Relaxed surfaces of In2GeS4 (C2/m)

Miller indices refer to the conventional cell with roughly a = 13.8 Å, b = 3.9 Å, c = 6.6 Å, beta = 114.2°. A slab's termination, or an adsorbate's site, needn't be the most stable one. Unless it was free, the lattice is the bulk crystal's, which may come from another functional.

A (100) slab (4 Ge, 8 In and 16 S atoms), relaxed in r2SCAN:
28
Lattice="6.5099 0 0 0 7.7007 0 0 0 26.831" pbc="T T F"
Ge 0.153 0 7.464
S 2.253 3.85 8.544
S 2.317 0 8.623
S 5.761 1.721 8.917
S 5.761 5.98 8.917
In 3.377 2.017 9.879
In 3.377 5.683 9.879
In 0.368 3.85 10.268
In 0.281 0 10.736
S 4.624 3.85 11.391
S 1.526 1.964 11.728
S 1.526 5.736 11.728
S 4.484 0 11.876
Ge 3.654 1.808 13.416
Ge 3.654 5.893 13.416
S 2.825 0 14.955
S 5.783 1.964 15.103
S 5.783 5.736 15.103
S 2.685 3.85 15.44
In 0.518 0 16.095
In 0.431 3.85 16.563
In 3.932 2.017 16.952
In 3.932 5.683 16.952
S 1.548 1.721 17.914
S 1.548 5.98 17.914
S 4.992 0 18.208
S 5.056 3.85 18.287
Ge 0.646 0 19.367
